Relaxed structures from a DFT study of the reaction O-Ta(NMe2)4* + H → O-Ta(NMe2)3* + HNMe2 (ligand's removal by a hydrogen atom; following O-H* + Ta(NMe2)5 → O-Ta(NMe2)4* + HNMe2; the grafted Ta is bonded to one O of the surface) on α-cristobalite SiO2(101) with 4.9 single silanols per nm²

They can include metastable forms and reference structures, such as a clean host or a free molecule. Learned potentials proposed many of the starting structures, and made any amorphous part.

A slab (C8H40N4O64Si32Ta, net moment 1 μB), relaxed in r2SCAN+rVV10 with the first 40 atoms held:
149
Lattice="12.8567 0 0 -2.0524 12.6918 0 0 0 27.5" pbc="T T F"
H 7.08 2.814 6
H 3.353 5.987 6
H -0.375 9.16 6
H 8.755 12.333 6
H 1.73 0.184 6.474
H 10.859 3.357 6.474
H 7.132 6.53 6.474
H 3.405 9.703 6.474
O 5.86 1.102 7.332
O 2.133 4.275 7.332
O 11.262 7.448 7.332
O 7.535 10.621 7.332
Si 6.589 2.542 7.355
Si 2.862 5.715 7.355
Si -0.866 8.888 7.355
Si 8.264 12.061 7.355
Si 2.254 0.294 7.843
O 9.266 0.518 7.774
Si 11.383 3.467 7.843
O 5.539 3.691 7.774
Si 7.656 6.64 7.843
O 1.812 6.864 7.774
Si 3.929 9.813 7.843
O 10.942 10.037 7.774
O 0 2.816 7.898
O 9.129 5.989 7.898
O 5.402 9.162 7.898
O 1.675 12.335 7.898
Si 5.232 0.017 8.345
O 2.383 1.84 8.29
Si 1.505 3.19 8.345
O 11.512 5.013 8.29
Si 10.634 6.363 8.345
O 7.785 8.186 8.29
Si 6.907 9.536 8.345
O 4.058 11.358 8.29
O 7.806 2.577 8.414
O 4.078 5.75 8.414
O 0.351 8.923 8.414
O 9.48 12.096 8.414
Si 9.108 1.72 8.85
Si 5.378 4.89 8.847
Si 10.776 11.237 8.849
O 10.407 2.678 8.863
O 6.678 5.849 8.864
Si 1.652 8.066 8.858
O 2.954 9.02 8.863
O -0.775 12.189 8.866
O 5.235 0.666 9.821
O 1.539 3.824 9.828
O 10.669 7.012 9.82
O 6.904 10.171 9.831
O 8.94 1.146 10.35
O 5.197 4.276 10.33
O 10.53 10.66 10.337
O 1.479 7.509 10.368
O 0.104 2.147 11.249
O 9.204 5.346 11.212
Si 4.593 0.412 11.277
Si 0.881 3.568 11.274
Si 9.995 6.759 11.256
O 5.468 8.544 11.306
Si 6.26 9.958 11.294
O 1.789 11.67 11.254
O 3.562 1.605 11.639
O -0.144 4.774 11.605
O 8.975 7.96 11.6
O 5.263 11.172 11.651
Si 9.427 1.366 11.878
Si 5.681 4.507 11.855
Si 1.945 7.707 11.91
Si 11.071 10.84 11.851
O -0.314 10.205 11.973
O 10.892 0.748 12.143
O 7.157 3.904 12.122
O 9.555 2.938 12.241
O 5.8 6.08 12.178
O 3.413 7.089 12.171
O -1.651 12.4 12.249
Si 8.7 4.301 12.348
O 2.05 9.263 12.328
O 5.775 0.478 12.374
Si 12.447 1.095 12.377
O 2.03 3.588 12.412
O 11.15 6.758 12.39
Si 4.969 7.447 12.393
O 7.453 9.97 12.39
Si 1.195 10.639 12.365
Si -0.379 5.902 12.743
Si 8.757 9.088 12.742
O 8.371 0.616 12.834
Si 3.363 2.742 12.777
O 4.637 3.741 12.823
O 0.886 6.903 12.841
O 10.049 10.058 12.839
Si 5.038 12.315 12.782
O 8.922 4.988 13.816
O 1.204 11.357 13.803
O -0.169 1.758 13.85
O 5.229 7.996 13.901
H 9.836 4.968 14.135
H 0.739 1.703 14.179
O 3.036 2.1 14.233
O -0.732 5.178 14.164
H 6.158 8.096 14.151
O 8.407 8.357 14.162
O 4.771 11.656 14.222
H -0.349 4.307 14.312
H 8.743 7.46 14.277
H 1.916 11.275 14.479
H 3.646 1.462 14.636
H 6.684 3.254 14.709
H 8.777 2.334 14.96
H 2.252 9.054 15.295
H 3.964 9.461 15.275
H 6.131 10.095 15.454
H 5.306 2.68 15.663
C 6.388 2.779 15.651
H 9.041 0.779 15.752
N 7.038 1.49 15.797
C 8.486 1.712 15.814
C 3.05 9.556 15.86
H 4.851 0.658 15.966
Ta 4.295 12.302 15.998
H 7.641 10.691 16.146
N 2.707 10.954 16.106
H 0.634 10.587 16.18
C 6.602 10.42 16.38
H 6.69 3.466 16.457
H 8.789 2.248 16.725
H 3.176 9.003 16.802
C 1.427 11.046 16.783
N 5.896 11.555 16.967
H 1.167 12.088 16.961
H 6.631 9.568 17.073
H 1.447 10.511 17.744
H 5.391 2.005 17.919
H 7.628 12.207 17.948
N 3.67 12.648 18.11
C 6.571 11.999 18.164
H 8.17 0.221 18.548
C 5.231 1.202 18.632
H 3.925 10.649 18.644
H 4.156 1.127 18.844
H 6.55 11.237 18.957
C 3.59 11.589 19.077
H 2.561 11.477 19.445
H 5.725 1.441 19.584
H 4.212 11.824 19.951

A slab (C8H40N4O64Si32Ta, net moment 1 μB), relaxed in r2SCAN+rVV10 with the first 40 atoms held:
149
Lattice="12.8567 0 0 -2.0524 12.6918 0 0 0 27.5" pbc="T T F"
H 7.08 2.814 6
H 3.353 5.987 6
H -0.375 9.16 6
H 8.755 12.333 6
H 1.73 0.184 6.474
H 10.859 3.357 6.474
H 7.132 6.53 6.474
H 3.405 9.703 6.474
O 5.86 1.102 7.332
O 2.133 4.275 7.332
O 11.262 7.448 7.332
O 7.535 10.621 7.332
Si 6.589 2.542 7.355
Si 2.862 5.715 7.355
Si -0.866 8.888 7.355
Si 8.264 12.061 7.355
Si 2.254 0.294 7.843
O 9.266 0.518 7.774
Si 11.383 3.467 7.843
O 5.539 3.691 7.774
Si 7.656 6.64 7.843
O 1.812 6.864 7.774
Si 3.929 9.813 7.843
O 10.942 10.037 7.774
O 0 2.816 7.898
O 9.129 5.989 7.898
O 5.402 9.162 7.898
O 1.675 12.335 7.898
Si 5.232 0.017 8.345
O 2.383 1.84 8.29
Si 1.505 3.19 8.345
O 11.512 5.013 8.29
Si 10.634 6.363 8.345
O 7.785 8.186 8.29
Si 6.907 9.536 8.345
O 4.058 11.358 8.29
O 7.806 2.577 8.414
O 4.078 5.75 8.414
O 0.351 8.923 8.414
O 9.48 12.096 8.414
Si 5.378 4.89 8.844
Si 9.107 1.719 8.853
O 10.407 2.677 8.863
O 6.678 5.849 8.864
Si 1.651 8.066 8.856
O 2.953 9.021 8.863
Si 10.776 11.237 8.85
O -0.774 12.189 8.866
O 5.246 0.663 9.82
O 1.538 3.82 9.831
O 10.682 7.014 9.817
O 6.889 10.177 9.831
O 5.194 4.27 10.322
O 10.541 10.66 10.34
O 8.936 1.152 10.356
O 1.474 7.501 10.362
O 9.206 5.348 11.195
Si 9.998 6.76 11.247
Si 4.609 0.432 11.281
O 0.098 2.147 11.252
Si 0.879 3.566 11.276
O 5.446 8.567 11.309
Si 6.251 9.974 11.302
O 1.792 11.694 11.287
O 3.579 1.632 11.621
O -0.143 4.775 11.606
O 8.978 7.962 11.576
O 5.271 11.189 11.692
Si 5.679 4.521 11.842
Si 9.416 1.374 11.888
Si 1.94 7.706 11.902
Si 11.065 10.841 11.86
O -0.319 10.208 12.005
O 10.883 0.754 12.148
O 7.154 3.916 12.111
O 5.805 6.096 12.142
O 9.552 2.949 12.245
O 3.406 7.087 12.165
Si 8.697 4.312 12.337
O 2.044 9.266 12.305
O -1.663 12.401 12.257
O 5.776 0.489 12.387
Si 12.437 1.099 12.382
O 2.023 3.583 12.42
O 11.146 6.756 12.389
Si 4.962 7.452 12.382
O 7.454 9.959 12.388
Si 1.194 10.643 12.367
Si -0.381 5.903 12.742
Si 8.757 9.074 12.733
Si 3.37 2.753 12.775
O 4.629 3.773 12.816
O 0.88 6.91 12.84
O 10.042 10.051 12.84
Si 5.033 12.325 12.838
O 8.363 0.641 12.858
O 8.914 5.017 13.799
O -0.178 1.762 13.854
O 5.216 7.972 13.899
O 1.201 11.287 13.851
H 9.825 4.989 14.126
O 8.419 8.315 14.139
H 0.73 1.705 14.185
O 3.076 2.084 14.222
O -0.733 5.182 14.164
H 8.718 7.4 14.215
H 6.14 8.09 14.158
H 1.93 11.838 14.183
H -0.352 4.31 14.313
O 4.762 11.695 14.277
H 6.595 3.177 14.471
H 3.729 1.465 14.614
H 6.319 10.264 14.932
H 8.872 2.409 14.968
H 4.019 9.53 15.12
H 2.268 9.213 15.194
H 4.812 0.389 15.317
C 6.361 2.84 15.485
H 5.289 2.679 15.557
H 7.832 10.7 15.742
N 7.1 1.63 15.801
C 3.143 9.551 15.759
C 8.525 1.943 15.898
C 6.785 10.411 15.901
H 9.119 1.047 16.068
Ta 4.426 12.469 16.107
H 6.644 3.651 16.17
H 0.852 10.82 16.17
N 2.921 10.865 16.307
H 6.799 9.458 16.448
H 3.29 8.842 16.587
H 8.704 2.656 16.714
N 6.085 11.435 16.659
C 1.628 11.006 16.92
H 1.509 12.005 17.331
H 1.506 10.255 17.711
H 7.818 11.845 17.767
C 6.758 11.615 17.937
N 5.984 0.131 18.049
H 5.989 2.233 17.96
H 6.724 10.698 18.542
H 6.315 12.43 18.504
H 3.922 10.801 18.64
C 5.838 1.432 18.678
C 3.725 11.792 19.049
H 4.837 1.546 19.118
H 2.701 11.806 19.448
H 6.562 1.552 19.498
H 4.399 11.947 19.903

A slab (C6H33N3O64Si32Ta, net moment 1 μB), relaxed in r2SCAN+rVV10 with the first 40 atoms held:
139
Lattice="12.8567 0 0 -2.0524 12.6918 0 0 0 27.5" pbc="T T F"
H 7.08 2.814 6
H 3.353 5.987 6
H -0.375 9.16 6
H 8.755 12.333 6
H 1.73 0.184 6.474
H 10.859 3.357 6.474
H 7.132 6.53 6.474
H 3.405 9.703 6.474
O 5.86 1.102 7.332
O 2.133 4.275 7.332
O 11.262 7.448 7.332
O 7.535 10.621 7.332
Si 6.589 2.542 7.355
Si 2.862 5.715 7.355
Si -0.866 8.888 7.355
Si 8.264 12.061 7.355
Si 2.254 0.294 7.843
O 9.266 0.518 7.774
Si 11.383 3.467 7.843
O 5.539 3.691 7.774
Si 7.656 6.64 7.843
O 1.812 6.864 7.774
Si 3.929 9.813 7.843
O 10.942 10.037 7.774
O 0 2.816 7.898
O 9.129 5.989 7.898
O 5.402 9.162 7.898
O 1.675 12.335 7.898
Si 5.232 0.017 8.345
O 2.383 1.84 8.29
Si 1.505 3.19 8.345
O 11.512 5.013 8.29
Si 10.634 6.363 8.345
O 7.785 8.186 8.29
Si 6.907 9.536 8.345
O 4.058 11.358 8.29
O 7.806 2.577 8.414
O 4.078 5.75 8.414
O 0.351 8.923 8.414
O 9.48 12.096 8.414
Si 9.107 1.721 8.848
O 10.407 2.678 8.862
Si 5.378 4.89 8.853
O 6.678 5.848 8.863
Si 1.65 8.064 8.854
O 2.953 9.019 8.864
Si 10.781 11.238 8.854
O -0.775 12.195 8.864
O 5.254 0.666 9.817
O 1.529 3.836 9.822
O 10.651 7.008 9.823
O 6.891 10.168 9.832
O 8.933 1.143 10.343
O 5.192 4.294 10.343
O 1.453 7.492 10.353
O 10.6 10.672 10.358
O 0.044 2.196 11.233
O 9.141 5.397 11.243
O 1.734 11.699 11.23
Si 4.57 0.427 11.251
Si 0.844 3.605 11.258
Si 9.963 6.792 11.261
O 5.444 8.559 11.326
Si 6.231 9.975 11.294
O 3.54 1.636 11.561
O -0.166 4.821 11.581
O 8.974 8.023 11.59
O 5.236 11.201 11.626
Si 9.387 1.399 11.875
Si 5.649 4.525 11.881
Si 1.918 7.704 11.892
Si 11.064 10.9 11.895
O 3.38 7.08 12.146
O 10.849 0.78 12.17
O 9.525 2.974 12.205
O 7.12 3.922 12.161
O 5.76 6.096 12.216
O -0.323 10.298 12.169
O 2.04 9.273 12.256
O -1.681 12.47 12.255
O 5.713 0.465 12.387
Si 12.4 1.156 12.378
O 1.995 3.611 12.397
Si 8.663 4.328 12.371
O 11.117 6.785 12.397
Si 4.924 7.465 12.411
O 7.42 10.006 12.394
Si 1.232 10.661 12.376
Si 3.322 2.742 12.725
Si -0.411 5.928 12.74
Si 8.733 9.135 12.745
O 8.309 0.667 12.82
O 4.59 3.741 12.826
O 0.85 6.934 12.838
O 10.007 10.128 12.847
Si 5.004 12.328 12.777
O -0.208 1.841 13.84
O 8.906 4.981 13.847
O 1.489 11.352 13.835
O 5.109 8.034 13.917
O 2.986 1.986 14.132
O -0.758 5.179 14.147
H 2.406 11.321 14.143
H 3.346 1.097 14.243
H 0.705 1.802 14.159
H 9.823 4.963 14.156
H 6.013 8.222 14.199
O 8.39 8.407 14.163
O 4.755 11.651 14.207
H -0.395 4.295 14.278
H 8.734 7.518 14.305
H 8.489 11.971 14.56
H 10.031 1.709 14.928
H 7.642 10.77 15.545
C 8.076 11.777 15.558
N 9.124 0.079 15.913
C 9.648 1.425 15.917
H 4.801 2.251 16.082
Ta 5.24 12.077 16.068
H 8.868 2.134 16.198
H 6.558 2.361 16.261
H 8.904 11.765 16.279
H 5.029 9.043 16.385
H 3.678 0.084 16.56
H 10.481 1.528 16.627
N 5.763 0.468 16.694
C 5.656 1.915 16.684
H 2.602 11.441 17.195
C 2.495 12.528 17.184
C 5.292 9.318 17.409
N 5.375 10.756 17.542
H 5.522 2.311 17.701
H 6.245 8.831 17.663
H 4.524 8.898 18.074
H 4.319 0.161 18.209
C 5.675 11.179 18.896
H 5.751 12.268 18.951
H 6.628 10.759 19.249
H 4.891 10.863 19.598

A slab (C6H33N3O64Si32Ta, net moment 1 μB), relaxed in r2SCAN+rVV10 with the first 40 atoms held:
139
Lattice="12.8567 0 0 -2.0524 12.6918 0 0 0 27.5" pbc="T T F"
H 7.08 2.814 6
H 3.353 5.987 6
H -0.375 9.16 6
H 8.755 12.333 6
H 1.73 0.184 6.474
H 10.859 3.357 6.474
H 7.132 6.53 6.474
H 3.405 9.703 6.474
O 5.86 1.102 7.332
O 2.133 4.275 7.332
O 11.262 7.448 7.332
O 7.535 10.621 7.332
Si 6.589 2.542 7.355
Si 2.862 5.715 7.355
Si -0.866 8.888 7.355
Si 8.264 12.061 7.355
Si 2.254 0.294 7.843
O 9.266 0.518 7.774
Si 11.383 3.467 7.843
O 5.539 3.691 7.774
Si 7.656 6.64 7.843
O 1.812 6.864 7.774
Si 3.929 9.813 7.843
O 10.942 10.037 7.774
O 0 2.816 7.898
O 9.129 5.989 7.898
O 5.402 9.162 7.898
O 1.675 12.335 7.898
Si 5.232 0.017 8.345
O 2.383 1.84 8.29
Si 1.505 3.19 8.345
O 11.512 5.013 8.29
Si 10.634 6.363 8.345
O 7.785 8.186 8.29
Si 6.907 9.536 8.345
O 4.058 11.358 8.29
O 7.806 2.577 8.414
O 4.078 5.75 8.414
O 0.351 8.923 8.414
O 9.48 12.096 8.414
Si 9.107 1.721 8.851
O 10.408 2.677 8.863
Si 5.377 4.891 8.853
O 6.679 5.848 8.863
Si 1.648 8.064 8.853
O 2.953 9.017 8.865
Si 10.781 11.238 8.855
O -0.775 12.195 8.863
O 5.252 0.661 9.82
O 1.528 3.831 9.824
O 10.66 7.014 9.818
O 6.904 10.158 9.836
O 5.189 4.309 10.349
O 1.432 7.487 10.346
O 8.927 1.154 10.351
O 10.602 10.675 10.36
O 0.054 2.184 11.243
O 9.153 5.384 11.214
Si 9.965 6.786 11.249
O 1.739 11.692 11.239
Si 4.577 0.419 11.259
Si 0.849 3.596 11.263
O 5.438 8.552 11.318
Si 6.239 9.961 11.293
O 3.55 1.627 11.578
O -0.167 4.807 11.587
O 8.966 8.01 11.571
O 5.25 11.196 11.61
Si 9.383 1.397 11.886
Si 5.645 4.537 11.888
Si 1.908 7.692 11.881
Si 11.061 10.894 11.9
O 3.369 7.055 12.107
O 10.847 0.783 12.17
O 9.512 2.972 12.233
O 7.119 3.936 12.159
O 5.754 6.104 12.244
O 2.038 9.258 12.25
O -0.324 10.294 12.171
O -1.687 12.462 12.272
O 5.725 0.452 12.392
Si 12.397 1.151 12.388
O 2.003 3.606 12.399
Si 8.664 4.339 12.359
O 11.115 6.78 12.387
Si 4.899 7.468 12.403
O 7.413 9.969 12.409
Si 1.233 10.649 12.379
Si 3.329 2.74 12.735
Si -0.417 5.921 12.738
Si 8.739 9.107 12.744
O 8.315 0.649 12.833
O 4.595 3.742 12.832
O 0.846 6.925 12.837
O 10.001 10.116 12.842
Si 5.013 12.304 12.776
O 8.906 5.035 13.818
O 1.5 11.325 13.843
O -0.222 1.839 13.851
O 5.013 8.06 13.906
O 2.998 1.995 14.149
H 9.82 5.014 14.137
O -0.775 5.182 14.147
H 0.69 1.807 14.174
H 8.677 7.411 14.205
O 8.455 8.349 14.155
H 5.874 8.379 14.199
H 2.416 11.265 14.152
O 4.753 11.595 14.188
H 3.338 1.099 14.258
H -0.414 4.3 14.287
H 8.867 2.492 14.931
H 6.401 2.593 14.961
H 9.693 1.226 15.854
C 8.853 1.922 15.869
C 6.454 2.103 15.943
N 7.602 1.208 16.027
H 5.525 1.551 16.102
H 8.743 10.151 16.09
Ta 5.302 11.955 16.052
H 6.832 8.593 16.218
N 6.747 10.689 16.485
H 8.477 11.864 16.458
H 5.218 9.227 16.566
H 9.008 2.635 16.691
H 6.511 2.89 16.707
H 2.775 10.453 16.693
C 8.167 10.849 16.709
C 6.284 9.345 16.8
N 4.047 11.861 17.594
C 2.914 10.96 17.652
H 8.43 10.66 17.76
H 6.416 9.11 17.865
H 1.984 11.499 17.88
H 3.043 10.188 18.424
H 7.159 0.535 18.785
C 4.264 12.537 18.861
H 5.43 0.425 19.154
H 4.474 11.826 19.672

A slab (C6H33N3O64Si32Ta, net moment 1 μB), relaxed in r2SCAN+rVV10 with the first 40 atoms held:
139
Lattice="12.8567 0 0 -2.0524 12.6918 0 0 0 27.5" pbc="T T F"
H 7.08 2.814 6
H 3.353 5.987 6
H -0.375 9.16 6
H 8.755 12.333 6
H 1.73 0.184 6.474
H 10.859 3.357 6.474
H 7.132 6.53 6.474
H 3.405 9.703 6.474
O 5.86 1.102 7.332
O 2.133 4.275 7.332
O 11.262 7.448 7.332
O 7.535 10.621 7.332
Si 6.589 2.542 7.355
Si 2.862 5.715 7.355
Si -0.866 8.888 7.355
Si 8.264 12.061 7.355
Si 2.254 0.294 7.843
O 9.266 0.518 7.774
Si 11.383 3.467 7.843
O 5.539 3.691 7.774
Si 7.656 6.64 7.843
O 1.812 6.864 7.774
Si 3.929 9.813 7.843
O 10.942 10.037 7.774
O 0 2.816 7.898
O 9.129 5.989 7.898
O 5.402 9.162 7.898
O 1.675 12.335 7.898
Si 5.232 0.017 8.345
O 2.383 1.84 8.29
Si 1.505 3.19 8.345
O 11.512 5.013 8.29
Si 10.634 6.363 8.345
O 7.785 8.186 8.29
Si 6.907 9.536 8.345
O 4.058 11.358 8.29
O 7.806 2.577 8.414
O 4.078 5.75 8.414
O 0.351 8.923 8.414
O 9.48 12.096 8.414
Si 10.776 11.238 8.85
Si 9.107 1.72 8.852
O 10.408 2.677 8.863
Si 5.377 4.89 8.854
O 6.679 5.847 8.864
Si 1.65 8.068 8.858
O 2.956 9.017 8.864
O -0.775 12.19 8.865
O 5.27 0.655 9.821
O 1.533 3.827 9.827
O 10.657 7.009 9.822
O 6.924 10.152 9.834
O 5.184 4.306 10.35
O 10.541 10.672 10.343
O 8.93 1.157 10.355
O 1.452 7.535 10.374
O 0.062 2.173 11.24
O 9.159 5.37 11.221
O 1.741 11.683 11.217
Si 4.589 0.402 11.256
Si 0.862 3.582 11.268
Si 9.969 6.773 11.255
O 5.449 8.555 11.322
Si 6.251 9.963 11.285
O 3.563 1.616 11.558
O -0.144 4.801 11.6
O 8.965 7.99 11.59
O 5.27 11.209 11.565
Si 9.389 1.392 11.89
Si 5.638 4.525 11.89
Si 1.904 7.739 11.919
Si 11.046 10.874 11.867
O -0.341 10.245 12.04
O 10.855 0.775 12.166
O 9.513 2.964 12.248
O 7.117 3.936 12.156
O 5.734 6.095 12.245
O 3.368 7.113 12.168
O -1.682 12.438 12.255
O 5.735 0.434 12.394
Si 12.408 1.131 12.38
O 2.013 3.576 12.408
Si 8.662 4.329 12.367
O 11.121 6.764 12.392
Si 4.917 7.478 12.416
O 2.014 9.294 12.351
O 7.422 9.975 12.405
Si 1.181 10.683 12.372
Si 3.341 2.704 12.735
Si -0.404 5.918 12.745
Si 8.739 9.104 12.747
O 8.322 0.642 12.839
O 4.595 3.724 12.837
O 10.011 10.099 12.843
Si 5.029 12.292 12.751
O 0.845 6.939 12.852
O -0.198 1.811 13.844
O 8.898 5.027 13.826
O 1.308 11.476 13.777
O 5.099 8.066 13.92
H 3.245 0.964 14.121
O 3.04 1.912 14.13
H 9.811 5 14.147
O 4.837 11.52 14.135
H 0.717 1.78 14.157
O -0.747 5.18 14.16
H 8.678 7.436 14.237
H 5.99 8.323 14.189
O 8.426 8.364 14.166
H -0.402 4.289 14.283
H 1.846 11.1 14.543
H 3.069 8.644 15.147
H 1.319 8.889 15.266
C 2.278 9.06 15.773
H 5.905 1.443 16.026
N 2.496 10.491 15.998
Ta 4.403 11.213 15.992
H 8.022 10.621 16.178
H 6.957 8.429 16.409
H 0.459 10.868 16.406
H 7.087 12.084 16.526
H 2.257 8.507 16.722
N 5.995 10.287 16.68
H 5.232 8.343 16.825
C 7.235 11.04 16.817
C 1.444 11.044 16.854
C 6.16 8.887 17.01
H 1.575 12.118 16.979
C 6.017 1.291 17.103
N 4.273 12.594 17.393
H 6.811 1.96 17.46
H 5.08 1.601 17.586
H 1.45 10.575 17.847
H 7.595 11.029 17.855
H 6.432 8.758 18.067
C 4.436 12.358 18.817
H 4.711 11.318 19.002
H 7.275 0.31 19.234
H 3.509 12.571 19.367

A slab (C6H33N3O64Si32Ta, net moment 1 μB), relaxed in r2SCAN+rVV10 with the first 40 atoms held:
139
Lattice="12.8567 0 0 -2.0524 12.6918 0 0 0 27.5" pbc="T T F"
H 7.08 2.814 6
H 3.353 5.987 6
H -0.375 9.16 6
H 8.755 12.333 6
H 1.73 0.184 6.474
H 10.859 3.357 6.474
H 7.132 6.53 6.474
H 3.405 9.703 6.474
O 5.86 1.102 7.332
O 2.133 4.275 7.332
O 11.262 7.448 7.332
O 7.535 10.621 7.332
Si 6.589 2.542 7.355
Si 2.862 5.715 7.355
Si -0.866 8.888 7.355
Si 8.264 12.061 7.355
Si 2.254 0.294 7.843
O 9.266 0.518 7.774
Si 11.383 3.467 7.843
O 5.539 3.691 7.774
Si 7.656 6.64 7.843
O 1.812 6.864 7.774
Si 3.929 9.813 7.843
O 10.942 10.037 7.774
O 0 2.816 7.898
O 9.129 5.989 7.898
O 5.402 9.162 7.898
O 1.675 12.335 7.898
Si 5.232 0.017 8.345
O 2.383 1.84 8.29
Si 1.505 3.19 8.345
O 11.512 5.013 8.29
Si 10.634 6.363 8.345
O 7.785 8.186 8.29
Si 6.907 9.536 8.345
O 4.058 11.358 8.29
O 7.806 2.577 8.414
O 4.078 5.75 8.414
O 0.351 8.923 8.414
O 9.48 12.096 8.414
Si 9.107 1.721 8.846
O 10.407 2.679 8.863
Si 5.376 4.888 8.856
O 6.678 5.846 8.866
Si 1.651 8.071 8.865
O 2.961 9.014 8.861
Si 10.776 11.238 8.85
O -0.777 12.191 8.865
O 5.296 0.663 9.813
O 1.53 3.825 9.829
O 10.651 6.999 9.828
O 6.912 10.152 9.834
O 8.934 1.149 10.347
O 5.184 4.293 10.35
O 10.525 10.667 10.339
O 1.464 7.575 10.396
Si 4.58 0.383 11.227
O 0.026 2.195 11.24
O 9.121 5.389 11.238
O 1.766 11.654 11.158
Si 0.858 3.586 11.27
Si 9.956 6.778 11.259
O 5.469 8.536 11.34
Si 6.252 9.954 11.288
O 3.547 1.599 11.496
O -0.124 4.824 11.607
O 8.966 8.007 11.593
O 5.255 11.188 11.584
Si 9.388 1.4 11.877
Si 5.608 4.495 11.9
Si 1.89 7.806 11.95
Si 11.053 10.877 11.856
O -0.337 10.256 12.012
O 10.844 0.783 12.185
O 9.502 2.974 12.227
O 7.095 3.928 12.189
O 3.35 7.172 12.223
O -1.693 12.448 12.225
O 5.679 6.063 12.263
O 5.725 0.44 12.376
Si 12.402 1.136 12.375
O 2.004 3.542 12.413
Si 8.642 4.331 12.373
O 11.101 6.752 12.403
Si 4.914 7.474 12.44
O 1.991 9.346 12.414
O 7.432 10.002 12.396
Si 1.164 10.761 12.401
Si 3.32 2.639 12.714
Si -0.4 5.938 12.749
Si 8.743 9.126 12.744
Si 5.021 12.31 12.725
O 8.311 0.659 12.824
O 4.576 3.664 12.837
O 10.021 10.108 12.848
O 0.824 6.983 12.863
O 1.261 11.626 13.729
O -0.185 1.796 13.847
O 8.894 4.991 13.848
O 5.175 8.054 13.94
H 3.14 0.797 13.959
H 0.738 1.75 14.137
O 3.025 1.773 14.063
H 9.82 4.999 14.131
O -0.728 5.192 14.166
H 6.1 8.233 14.159
O 8.392 8.39 14.161
O 4.865 11.575 14.156
H -0.381 4.299 14.271
H 8.711 7.486 14.269
H 1.931 11.3 14.828
H 6.193 2.981 15.085
H 3.448 9.312 15.114
H 8.456 2.095 15.285
H 1.735 9.056 15.457
C 2.642 9.557 15.811
H 4.849 2.137 15.864
N 2.423 11.02 15.855
Ta 4.288 12 15.929
C 5.9 2.403 15.97
H 8.73 0.568 16.128
N 6.712 1.209 16.092
C 8.144 1.497 16.147
H 0.471 10.864 16.636
H 5.847 9.574 16.725
H 2.895 9.179 16.804
H 1.229 12.456 16.815
H 6.02 3.048 16.85
C 1.41 11.381 16.855
H 8.404 2.035 17.067
N 4.984 11.266 17.624
C 5.776 10.052 17.705
H 1.741 11.107 17.86
H 6.795 10.266 18.052
H 5.33 9.331 18.402
H 6.341 0.17 18.803
C 4.866 11.941 18.906
H 5.855 12.199 19.308
H 4.364 11.302 19.644
